Relaxed structures from a DFT study of an O vacancy in a stack of amorphous Ta2O5 between TiN(001) electrodes

They can include metastable forms and reference structures, such as a clean host or a free molecule. Learned potentials proposed many of the starting structures, and made any amorphous part.

A periodic cell (N65O99Ta40Ti65), relaxed in r2SCAN:
269
Lattice="10.79 0 0 0 10.79 0 -0.1678 -0.109 26.7477" pbc="T T T"
Ti 10.097 0.843 0.041
N 1.401 1.332 0.024
N 3.059 3.799 0.028
Ti 5.118 4.245 0.044
N 0.576 5.463 0.034
Ti 2.702 5.824 0.026
Ti 8.465 9.264 0.042
N 10.501 9.625 0.007
Ti 5.962 0.046 0.084
N 8.038 0.477 0.069
Ti 7.634 2.562 0.069
N 7.198 4.647 0.059
N 4.713 6.29 0.076
Ti 6.703 6.638 0.08
Ti 0.134 7.536 0.057
Ti 4.263 8.402 0.078
Ti 1.785 10.111 0.091
N 3.87 10.456 0.126
Ti 9.688 3.005 2.026
Ti 8.877 7.104 2.027
Ti 6.347 8.807 2.043
N 10.109 0.908 2.116
N 3.468 1.738 2.119
Ti 5.555 2.134 2.097
N 7.617 2.559 2.139
N 0.983 3.401 2.087
N 5.133 4.22 2.12
Ti 7.214 4.627 2.145
N 9.284 5.056 2.106
Ti 0.568 5.472 2.111
N 2.638 5.876 2.115
N 6.785 6.717 2.092
N 0.156 7.546 2.124
Ti 2.231 7.958 2.093
N 8.448 9.197 2.087
Ti 10.518 9.62 2.125
N 1.801 10.042 2.14
N 5.961 0.076 2.164
Ti 8.039 0.492 2.167
Ti 1.4 1.328 2.155
Ti 3.051 3.806 2.154
Ti 4.701 6.288 2.152
N 4.291 8.378 2.161
Ti 3.873 10.467 2.173
N 1.395 1.323 4.24
N 5.55 2.146 4.246
Ti 7.63 2.568 4.225
N 9.698 2.987 4.201
Ti 0.969 3.393 4.229
N 3.053 3.811 4.228
Ti 5.129 4.224 4.241
N 7.213 4.645 4.217
Ti 2.64 5.888 4.24
N 4.716 6.306 4.237
Ti 6.79 6.731 4.206
N 8.87 7.131 4.197
Ti 0.139 7.557 4.2
N 2.224 7.962 4.231
N 6.382 8.792 4.23
Ti 8.451 9.196 4.214
Ti 1.799 10.035 4.221
Ti 5.969 0.071 4.276
N 8.039 0.489 4.255
Ti 10.112 0.905 4.251
Ti 3.478 1.741 4.271
Ti 9.291 5.061 4.267
N 0.565 5.478 4.256
Ti 4.319 8.379 4.278
N 10.522 9.618 4.273
N 3.886 10.452 4.288
Ti 8.045 0.482 6.345
Ti 1.397 1.315 6.322
Ti 3.035 3.812 6.306
N 5.129 4.237 6.319
Ti 7.221 4.659 6.287
N 9.28 5.067 6.342
Ti 4.719 6.332 6.333
Ti 8.86 7.137 6.349
N 0.152 7.548 6.348
N 1.813 10.034 6.343
N 5.978 0.067 6.392
N 10.116 0.907 6.381
N 3.472 1.744 6.363
Ti 5.577 2.139 6.408
N 7.636 2.572 6.352
Ti 9.689 2.994 6.356
N 0.97 3.4 6.361
Ti 0.556 5.494 6.409
N 2.645 5.892 6.359
N 6.793 6.731 6.358
Ti 2.227 7.962 6.356
N 4.309 8.378 6.401
Ti 6.397 8.807 6.382
N 8.456 9.202 6.386
Ti 10.533 9.595 6.446
Ti 3.895 10.446 6.408
Ti 5.133 4.326 8.338
N 7.208 4.649 8.323
N 1.404 1.335 8.425
Ti 3.369 1.854 8.411
Ti 7.71 2.638 8.421
Ti 0.958 3.336 8.447
N 3.033 3.825 8.383
Ti 9.225 5.065 8.396
Ti 2.679 5.867 8.419
N 8.858 7.126 8.44
N 2.242 7.949 8.428
Ti 1.802 10.02 8.442
Ti 6.129 0.044 8.474
N 8.067 0.516 8.483
Ti 10.098 0.971 8.465
N 5.574 2.187 8.478
N 9.707 2.995 8.471
N 4.707 6.302 8.46
Ti 6.778 6.716 8.505
Ti 0.177 7.533 8.479
Ti 4.332 8.283 8.483
N 6.395 8.777 8.509
Ti 8.414 9.145 8.542
N 10.507 9.629 8.489
N 3.915 10.467 8.534
N 0.571 5.446 8.556
O 4.847 4.089 10.377
O 5.849 0.295 10.546
O 3.627 1.704 10.453
Ta 5.698 2.268 10.514
O 9.346 5.112 10.543
O 6.672 6.199 10.466
Ta 10.685 9.481 10.542
O 1.833 9.997 10.531
Ta 3.695 10.542 10.526
Ta 0.524 5.578 10.646
O 0.256 7.51 10.592
O 10.405 0.798 10.671
O 7.365 3.24 10.704
O 0.877 3.426 10.666
O 2.541 5.654 10.745
O 8.681 9.229 10.693
O 4.304 8.662 10.769
Ta 7.701 5.18 11.546
Ta 4.052 5.048 11.777
Ta 0.426 2.034 11.883
O 8.233 6.992 12.338
O 5.437 2.054 12.443
O 4.456 6.69 12.537
O 1.52 0.694 12.632
O 0.214 5.326 12.591
Ta 8.331 8.8 12.631
O 10.359 9.342 12.575
O 4.285 10.563 12.573
O 6.015 4.64 12.654
Ta 4.349 8.565 12.771
O 6.365 9.18 12.769
O 9.708 2.559 12.907
O 2.478 8.787 13.031
O 8.006 0.214 13.102
O 3.372 3.977 13.082
Ta 6.051 0.475 13.201
O 8.367 4.616 13.535
O 1.18 3.129 13.639
Ta 1.126 9.932 13.812
Ta 10.369 4.333 14.042
O 7.064 2.299 14.277
Ta 6.632 4.19 14.448
O 10.401 0.328 14.491
O 8.694 8.612 14.519
Ta 8.868 1.319 14.57
O 4.574 8.239 14.718
Ta 2.609 3.795 14.896
O 6.223 6.109 14.861
O 0.528 8.472 14.947
O 5.605 0.108 14.974
O 9.949 6.024 15.008
O 3.111 5.7 15.153
O 2.084 10.563 15.325
O 4.865 3.842 15.354
O 9.468 3.016 15.458
O 0.893 4.306 15.675
Ta 4.616 6.654 15.681
Ta 9.849 7.683 15.731
O 2.861 2.216 15.912
O 8.021 0.502 16.014
O 7.202 4.256 16.457
Ta 6.216 0.263 16.807
O 8.101 7.547 16.847
Ta 1.968 0.83 16.91
O 0.35 1.609 16.889
O 5.829 1.966 17.232
O 3.799 7.588 17.232
Ta 10.256 3.45 17.288
Ta 5.453 3.844 17.426
O 5.647 5.911 17.391
O 4.492 10.358 17.448
O 9.34 5.144 17.497
O 0 7.785 17.51
Ta 7.647 5.985 17.637
O 3.589 3.988 17.744
O 1.93 9.82 17.916
O 0.946 3.978 18.271
O 7.207 10.348 18.282
Ta 3.644 8.921 18.441
O 10.069 10.22 18.377
O 9.349 2.744 18.727
O 2.335 1.556 18.758
Ta 0.434 8.773 19.036
O 5.94 3.775 19.207
Ta 2.509 3.737 19.308
O 7.761 6.416 19.468
Ta 8.589 10.321 19.588
O 2.361 8.142 19.738
O 5.09 8.768 19.653
O 9.412 8.561 19.942
O 2.668 5.402 19.985
O 0.317 7.064 20.278
O 0.984 10.395 20.315
O 6.029 1.03 20.382
O 3.757 2.731 20.496
O 9.671 4.821 20.527
O 9.214 0.972 20.605
Ta 2.138 0.946 20.654
Ta 9.25 6.629 20.698
O 1.163 2.917 20.751
Ta 9.353 2.907 20.765
O 3.644 10.677 20.808
O 7.406 9.556 20.904
Ta 5.645 2.854 21.04
Ta 5.588 10.045 20.994
O 7.61 3.115 21.139
Ta 2.092 6.788 21.333
O 5.545 4.492 22.094
O 3.777 6.467 22.105
O 1.063 5.377 22.238
O 8.862 6.829 22.471
O 1.578 1.302 22.566
O 9.959 2.936 22.605
O 5.415 1.911 22.697
O 1.805 8.05 22.692
O 5.447 9.29 22.671
O 10.371 9.854 22.7
Ta 1.335 3.57 22.782
O 3.078 3.882 23.03
Ta 4.603 5.363 23.483
Ta 0.488 0.131 23.701
O 5.83 6.686 24.173
Ta 9.018 6.932 24.497
O 7.87 8.522 24.462
Ta 5.895 8.777 24.528
Ta 5.368 1.901 24.599
Ta 9.316 2.998 24.634
O 0.672 3.361 24.581
O 9.025 4.977 24.564
O 2.853 6.027 24.629
Ta 2.107 7.806 24.623
O 9.933 1.03 24.697
O 7.477 2.459 24.668
O 5.082 3.94 24.748
O 0.049 7.384 24.667
O 3.955 8.458 24.738
O 5.854 -0.038 24.77
O 3.551 1.578 24.797
O 1.597 9.811 24.756
N 8.677 7.026 26.61
N 6.176 8.647 26.648
Ti 3.245 1.602 26.704
N 5.387 2.022 26.743
N 9.536 2.876 26.67
Ti 0.895 3.326 26.726
Ti 9.098 4.953 26.715
N 2.043 7.845 26.719

A periodic cell (N65O99Ta40Ti65, net moment 1 μB), relaxed in r2SCAN:
269
Lattice="10.79 0 0 0 10.79 0 -0.1678 -0.109 26.7477" pbc="T T T"
Ti 10.1 0.85 0.038
N 1.409 1.335 0.021
N 3.066 3.8 0.027
Ti 5.127 4.24 0.039
N 0.582 5.467 0.041
Ti 2.712 5.824 0.024
Ti 8.47 9.265 0.039
N 10.505 9.628 0.004
Ti 5.968 0.05 0.086
N 8.044 0.478 0.069
Ti 7.639 2.56 0.075
N 7.204 4.648 0.063
N 4.718 6.287 0.078
Ti 6.703 6.639 0.079
Ti 0.148 7.538 0.061
Ti 4.266 8.401 0.091
Ti 1.788 10.115 0.088
N 3.875 10.459 0.125
Ti 9.695 3.004 2.031
Ti 8.881 7.102 2.03
N 10.114 0.907 2.116
N 3.474 1.737 2.114
Ti 5.559 2.13 2.102
N 7.623 2.557 2.139
N 0.99 3.4 2.088
N 5.138 4.216 2.118
Ti 7.219 4.626 2.145
N 9.289 5.054 2.11
Ti 0.574 5.47 2.112
N 2.644 5.875 2.114
N 6.79 6.714 2.093
N 0.161 7.545 2.124
Ti 2.234 7.956 2.098
Ti 6.354 8.805 2.053
N 8.453 9.196 2.087
Ti 10.522 9.62 2.121
N 1.805 10.041 2.139
N 5.967 0.074 2.162
Ti 8.046 0.49 2.167
Ti 1.407 1.327 2.154
Ti 3.056 3.802 2.154
Ti 4.708 6.284 2.152
N 4.296 8.376 2.163
Ti 3.877 10.468 2.172
N 1.4 1.317 4.239
N 5.554 2.141 4.246
Ti 7.635 2.562 4.222
N 9.703 2.981 4.204
Ti 0.973 3.387 4.229
N 3.057 3.805 4.227
Ti 5.134 4.219 4.241
N 7.217 4.64 4.217
Ti 2.645 5.882 4.242
N 4.72 6.3 4.238
Ti 6.794 6.726 4.205
N 8.874 7.126 4.198
Ti 0.143 7.552 4.198
N 2.228 7.957 4.233
N 6.387 8.786 4.234
Ti 8.456 9.192 4.211
Ti 1.804 10.029 4.223
Ti 5.973 0.066 4.273
N 8.043 0.483 4.255
Ti 10.116 0.898 4.253
Ti 3.483 1.735 4.27
Ti 9.296 5.055 4.267
N 0.569 5.472 4.256
Ti 4.323 8.374 4.27
N 10.526 9.613 4.271
N 3.891 10.447 4.287
Ti 8.048 0.473 6.346
Ti 1.4 1.306 6.322
Ti 3.039 3.802 6.304
N 5.132 4.229 6.319
Ti 7.224 4.65 6.287
N 9.283 5.058 6.341
Ti 4.723 6.326 6.333
Ti 8.861 7.129 6.349
N 0.156 7.539 6.347
N 1.817 10.025 6.342
N 5.981 0.059 6.391
N 10.119 0.897 6.382
N 3.475 1.735 6.362
Ti 5.581 2.131 6.403
N 7.639 2.563 6.353
Ti 9.692 2.983 6.356
N 0.973 3.39 6.362
Ti 0.558 5.485 6.41
N 2.649 5.883 6.359
N 6.797 6.722 6.358
Ti 2.231 7.953 6.356
N 4.313 8.37 6.402
Ti 6.401 8.798 6.38
N 8.46 9.194 6.386
Ti 10.537 9.586 6.448
Ti 3.898 10.436 6.408
Ti 5.136 4.315 8.336
N 7.21 4.638 8.321
N 1.407 1.322 8.425
Ti 3.375 1.842 8.412
Ti 7.711 2.627 8.425
Ti 0.96 3.321 8.449
N 3.035 3.812 8.379
Ti 9.226 5.051 8.394
Ti 2.682 5.856 8.418
N 8.862 7.113 8.438
N 2.244 7.935 8.426
Ti 1.802 10.008 8.435
Ti 6.131 0.033 8.474
N 8.069 0.504 8.484
Ti 10.099 0.959 8.467
N 5.576 2.176 8.475
N 9.709 2.982 8.471
N 4.709 6.292 8.462
Ti 6.78 6.706 8.505
Ti 0.178 7.515 8.479
Ti 4.335 8.272 8.497
N 6.399 8.767 8.506
Ti 8.42 9.135 8.547
N 10.512 9.614 8.493
N 3.913 10.455 8.537
N 0.572 5.43 8.557
O 3.63 1.689 10.45
O 4.844 4.071 10.367
O 5.849 0.282 10.524
Ta 5.7 2.249 10.521
O 9.345 5.09 10.538
O 6.683 6.187 10.457
Ta 10.684 9.458 10.549
O 1.835 9.972 10.523
Ta 3.696 10.522 10.534
Ta 0.52 5.553 10.646
O 0.257 7.485 10.591
O 10.408 0.77 10.67
O 7.367 3.22 10.691
O 0.878 3.395 10.668
O 2.529 5.627 10.73
O 4.314 8.655 10.745
O 8.685 9.205 10.691
Ta 7.703 5.169 11.546
Ta 4.037 5.014 11.769
Ta 0.438 2 11.888
O 8.236 6.968 12.336
O 5.446 2.035 12.441
O 4.451 6.671 12.476
O 1.543 0.658 12.618
O 6.002 4.613 12.631
O 0.209 5.296 12.594
Ta 8.34 8.781 12.642
O 10.367 9.311 12.576
O 4.299 10.538 12.561
Ta 4.368 8.538 12.779
O 6.375 9.162 12.774
O 9.704 2.542 12.889
O 2.491 8.769 13.038
O 8.022 0.186 13.076
O 3.353 3.93 13.061
Ta 6.063 0.458 13.22
O 8.349 4.588 13.533
O 1.166 3.084 13.633
Ta 1.141 9.902 13.835
Ta 10.354 4.304 14.042
O 7.096 2.252 14.275
O 10.44 0.341 14.44
Ta 6.595 4.16 14.424
Ta 8.884 1.298 14.538
O 8.68 8.57 14.525
O 4.593 8.173 14.677
Ta 2.597 3.726 14.887
O 6.186 6.008 14.887
O 5.606 0.158 14.976
O 9.94 5.99 15.017
O 0.49 8.457 14.957
O 3.152 5.609 15.136
O 4.848 3.675 15.31
O 2.069 10.536 15.364
O 9.45 2.996 15.454
O 0.887 4.284 15.652
Ta 4.569 6.634 15.74
Ta 9.823 7.641 15.757
O 8.09 0.323 15.921
O 2.774 2.178 15.959
O 7.118 4.12 16.48
Ta 6.362 0.115 16.812
O 8.06 7.455 16.842
O 0.262 1.592 16.902
Ta 1.877 0.796 16.964
O 3.547 7.49 17.144
O 5.376 9.41 17.239
O 5.486 1.697 17.294
Ta 10.225 3.433 17.3
Ta 5.421 3.597 17.36
O 5.588 5.855 17.376
O 9.242 5.077 17.48
O -0.026 7.777 17.525
O 3.597 3.968 17.749
Ta 7.546 5.928 17.668
O 1.985 9.784 17.921
O 0.925 3.983 18.252
Ta 3.735 8.881 18.338
O 7.49 0.062 18.381
O 10.219 10.273 18.44
O 2.294 1.535 18.8
O 9.356 2.727 18.763
Ta 0.497 8.758 19.042
O 6.011 3.731 19.125
Ta 2.494 3.754 19.298
O 7.738 6.429 19.477
O 2.412 8.133 19.736
Ta 8.752 10.453 19.688
O 5.018 8.896 19.775
O 9.414 8.59 19.931
O 2.648 5.415 19.976
O 5.92 1.105 20.316
O 0.329 7.098 20.313
O 1.077 10.335 20.393
O 3.764 2.812 20.483
O 9.697 4.888 20.499
Ta 2.126 0.968 20.727
O 9.447 1.042 20.743
Ta 9.241 6.694 20.689
O 1.167 2.96 20.781
Ta 9.399 2.989 20.782
O 7.431 9.777 20.916
Ta 5.665 2.888 20.972
Ta 5.571 10.134 21.048
O 3.66 0.047 21.126
O 7.637 3.115 21.111
Ta 2.139 6.842 21.299
O 5.574 4.518 22.088
O 3.8 6.481 22.109
O 1.093 5.419 22.25
O 8.852 6.857 22.47
O 1.481 1.334 22.602
O 9.954 3.069 22.638
O 5.494 1.935 22.675
O 1.839 8.079 22.696
O 5.522 9.245 22.689
O 10.323 9.801 22.73
Ta 1.337 3.632 22.801
O 3.097 3.897 23.039
Ta 4.623 5.356 23.468
Ta 0.452 0.098 23.705
O 5.851 6.683 24.2
Ta 9.03 6.948 24.493
O 7.889 8.543 24.487
Ta 5.91 8.765 24.518
Ta 5.385 1.903 24.558
Ta 9.325 3.025 24.635
O 0.675 3.399 24.608
O 9.015 5 24.578
O 2.854 6.033 24.639
Ta 2.121 7.809 24.607
O 9.929 1.047 24.688
O 7.491 2.469 24.682
O 5.1 3.938 24.747
O 0.062 7.382 24.666
O 5.859 -0.037 24.775
O 3.573 1.583 24.781
O 3.969 8.46 24.75
O 1.6 9.812 24.763
N 8.686 7.028 26.607
Ti 3.258 1.603 26.691
N 5.398 2.02 26.733
N 9.541 2.881 26.676
Ti 0.901 3.328 26.722
Ti 9.101 4.957 26.725
N 2.051 7.848 26.716
N 6.176 8.649 26.653

A periodic cell (N65O99Ta40Ti65), relaxed in r2SCAN:
269
Lattice="10.79 0 0 0 10.79 0 -0.1678 -0.109 26.7477" pbc="T T T"
Ti 10.102 0.859 0.036
N 1.411 1.345 0.016
N 3.067 3.813 0.022
Ti 5.128 4.252 0.028
N 0.582 5.479 0.042
Ti 2.712 5.836 0.013
Ti 8.468 9.275 0.038
N 10.505 9.639 0.002
Ti 5.97 0.06 0.077
N 8.043 0.489 0.066
Ti 7.641 2.572 0.071
N 7.206 4.66 0.059
N 4.718 6.298 0.076
Ti 6.702 6.653 0.071
Ti 0.15 7.555 0.063
Ti 4.263 8.412 0.093
Ti 1.789 10.124 0.082
N 3.876 10.47 0.122
Ti 9.695 3.019 2.027
Ti 8.878 7.113 2.024
N 10.113 0.922 2.113
N 3.473 1.752 2.109
Ti 5.557 2.144 2.102
N 7.621 2.571 2.134
N 0.989 3.413 2.084
N 5.137 4.23 2.113
Ti 7.216 4.64 2.14
N 9.288 5.068 2.107
Ti 0.573 5.483 2.108
N 2.642 5.889 2.11
Ti 4.707 6.297 2.149
N 6.788 6.728 2.088
N 0.158 7.559 2.123
Ti 2.229 7.969 2.101
Ti 6.353 8.819 2.053
N 8.451 9.209 2.083
Ti 10.52 9.635 2.118
N 1.803 10.054 2.135
N 5.965 0.088 2.155
Ti 8.043 0.505 2.163
Ti 1.406 1.341 2.151
Ti 3.054 3.816 2.151
N 4.294 8.389 2.157
Ti 3.876 10.483 2.168
Ti 10.112 0.914 4.248
N 1.395 1.335 4.235
N 5.55 2.157 4.243
Ti 7.633 2.578 4.218
N 9.699 2.997 4.202
Ti 0.969 3.403 4.228
N 3.053 3.821 4.224
Ti 5.13 4.236 4.239
N 7.213 4.656 4.213
Ti 2.641 5.899 4.246
N 4.716 6.317 4.235
Ti 6.79 6.743 4.202
N 8.87 7.143 4.197
Ti 0.137 7.569 4.194
N 2.223 7.973 4.234
N 6.382 8.802 4.232
Ti 8.452 9.209 4.205
Ti 1.798 10.046 4.224
Ti 5.97 0.081 4.27
N 8.039 0.499 4.251
Ti 3.478 1.752 4.266
Ti 9.292 5.071 4.268
N 0.565 5.489 4.253
Ti 4.318 8.389 4.257
N 10.521 9.629 4.27
N 3.886 10.463 4.283
Ti 8.041 0.491 6.344
Ti 1.392 1.327 6.319
Ti 3.032 3.822 6.301
N 5.126 4.247 6.317
Ti 7.221 4.667 6.284
N 9.277 5.076 6.341
Ti 4.717 6.348 6.332
Ti 8.854 7.148 6.349
N 0.148 7.557 6.348
N 1.809 10.045 6.34
N 5.974 0.078 6.388
N 10.112 0.915 6.381
N 3.469 1.754 6.36
Ti 5.574 2.149 6.395
N 7.634 2.58 6.352
Ti 9.685 3.001 6.354
N 0.967 3.41 6.361
Ti 0.55 5.504 6.403
N 2.642 5.902 6.36
N 6.79 6.74 6.355
Ti 2.223 7.972 6.355
N 4.306 8.389 6.403
Ti 6.394 8.816 6.377
N 8.452 9.212 6.385
Ti 3.893 10.454 6.402
Ti 10.528 9.602 6.453
Ti 5.132 4.333 8.333
N 7.204 4.656 8.316
N 1.398 1.345 8.421
Ti 3.367 1.869 8.41
Ti 7.704 2.647 8.432
N 3.027 3.835 8.375
Ti 9.216 5.067 8.392
Ti 2.677 5.877 8.414
N 8.854 7.133 8.438
N 2.235 7.957 8.424
Ti 1.785 10.032 8.428
Ti 6.121 0.054 8.471
N 8.059 0.522 8.482
Ti 10.09 0.976 8.475
N 5.569 2.197 8.477
N 9.701 3 8.468
Ti 0.949 3.343 8.455
N 4.7 6.313 8.467
Ti 6.771 6.724 8.507
Ti 0.168 7.536 8.482
Ti 4.322 8.294 8.518
N 6.389 8.788 8.5
N 10.501 9.633 8.502
N 3.895 10.48 8.528
N 0.564 5.453 8.575
Ti 8.413 9.154 8.558
O 3.611 1.719 10.441
O 4.844 4.085 10.357
O 6.696 6.191 10.445
O 5.83 0.302 10.497
Ta 5.696 2.267 10.54
O 9.338 5.104 10.526
O 1.811 10.016 10.515
Ta 3.678 10.553 10.53
O 0.25 7.506 10.598
Ta 10.659 9.484 10.563
O 10.389 0.796 10.664
O 7.371 3.201 10.659
O 0.863 3.429 10.659
Ta 0.512 5.57 10.675
O 2.519 5.652 10.728
O 4.282 8.692 10.701
O 8.663 9.218 10.697
Ta 7.715 5.213 11.574
Ta 4.063 5.068 11.75
Ta 0.422 2.027 11.896
O 8.215 6.979 12.35
O 5.425 2.028 12.438
O 4.508 6.729 12.391
O 4.285 10.565 12.541
O 6.023 4.627 12.604
O 0.174 5.309 12.602
O 10.321 9.331 12.577
O 1.477 0.67 12.655
Ta 8.313 8.81 12.67
Ta 4.294 8.573 12.777
O 6.346 9.19 12.781
O 9.729 2.541 12.924
O 2.426 8.799 12.985
O 3.382 4.029 13.077
O 8.004 0.154 13.151
Ta 6.056 0.468 13.269
O 1.212 3.139 13.61
O 8.353 4.579 13.552
Ta 1.081 9.925 13.877
Ta 10.38 4.265 14.065
O 7.073 2.22 14.248
Ta 6.582 4.19 14.435
O 10.37 0.27 14.548
O 8.667 8.541 14.543
O 4.484 8.185 14.63
Ta 8.799 1.255 14.695
Ta 2.676 3.779 14.906
O 6.087 5.989 14.892
O 0.499 8.409 14.934
O 5.526 0.048 14.999
O 9.955 5.947 15.054
O 4.885 3.585 15.277
O 3.303 5.593 15.288
O 2.098 10.519 15.35
O 9.481 2.967 15.489
O 0.923 4.261 15.666
Ta 9.835 7.61 15.765
O 2.846 2.182 15.895
Ta 4.608 6.797 15.907
O 7.922 0.404 16.046
O 7.127 4.123 16.451
O 0.404 1.579 16.933
O 8.104 7.366 16.861
Ta 6.065 10.566 16.857
Ta 2.042 0.787 16.956
O 5.396 8.774 17.02
O 3.291 7.375 17.229
O 5.56 1.616 17.291
Ta 5.475 3.448 17.323
Ta 10.321 3.395 17.314
O 5.628 5.893 17.422
O 9.25 4.978 17.525
O -0.017 7.798 17.523
Ta 7.562 5.864 17.715
O 3.666 3.897 17.758
O 1.99 9.797 17.92
Ta 3.747 8.87 18.243
O 0.993 4.027 18.269
O 10.137 10.247 18.448
O 7.265 10.424 18.355
O 2.358 1.562 18.815
O 9.48 2.66 18.787
Ta 0.494 8.776 19.047
O 6.09 3.687 19.091
Ta 2.562 3.752 19.29
O 7.779 6.396 19.521
Ta 8.638 10.338 19.649
O 5.007 8.868 19.684
O 2.422 8.182 19.757
O 2.736 5.417 19.992
O 9.451 8.561 19.978
O 0.365 7.058 20.264
O 6.047 1.063 20.378
O 1.067 10.379 20.361
O 3.834 2.803 20.485
O 9.738 4.827 20.523
Ta 2.162 0.972 20.714
O 9.253 0.973 20.711
Ta 9.291 6.63 20.699
Ta 9.42 2.911 20.776
O 1.221 2.951 20.787
Ta 5.725 2.882 20.944
O 7.41 9.601 20.941
Ta 5.575 10.078 20.998
O 3.695 0.033 21.095
O 7.676 3.161 21.129
Ta 2.173 6.858 21.244
O 5.599 4.528 22.058
O 3.82 6.514 22.119
O 1.109 5.422 22.231
O 8.892 6.828 22.48
O 1.533 1.327 22.603
O 9.999 2.992 22.633
O 5.505 1.979 22.677
O 1.837 8.066 22.684
O 5.476 9.246 22.67
O 10.36 9.829 22.725
Ta 1.357 3.65 22.785
O 3.122 3.916 23.028
Ta 4.641 5.351 23.427
Ta 0.481 0.123 23.707
O 5.855 6.693 24.19
Ta 5.39 1.916 24.54
Ta 9.034 6.948 24.484
O 7.881 8.538 24.464
Ta 5.907 8.767 24.486
Ta 9.341 3.021 24.623
O 0.685 3.416 24.601
O 9.026 4.997 24.573
O 2.841 6.041 24.648
Ta 2.122 7.81 24.574
O 9.939 1.051 24.697
O 7.502 2.476 24.681
O 5.109 3.951 24.745
O 0.062 7.394 24.67
O 5.861 -0.03 24.765
O 3.579 1.595 24.78
O 3.968 8.463 24.755
O 1.611 9.816 24.763
N 8.688 7.04 26.602
N 6.171 8.661 26.634
Ti 3.262 1.614 26.685
N 5.402 2.032 26.729
N 9.543 2.894 26.664
Ti 0.903 3.342 26.71
Ti 9.1 4.97 26.72
N 2.05 7.859 26.707
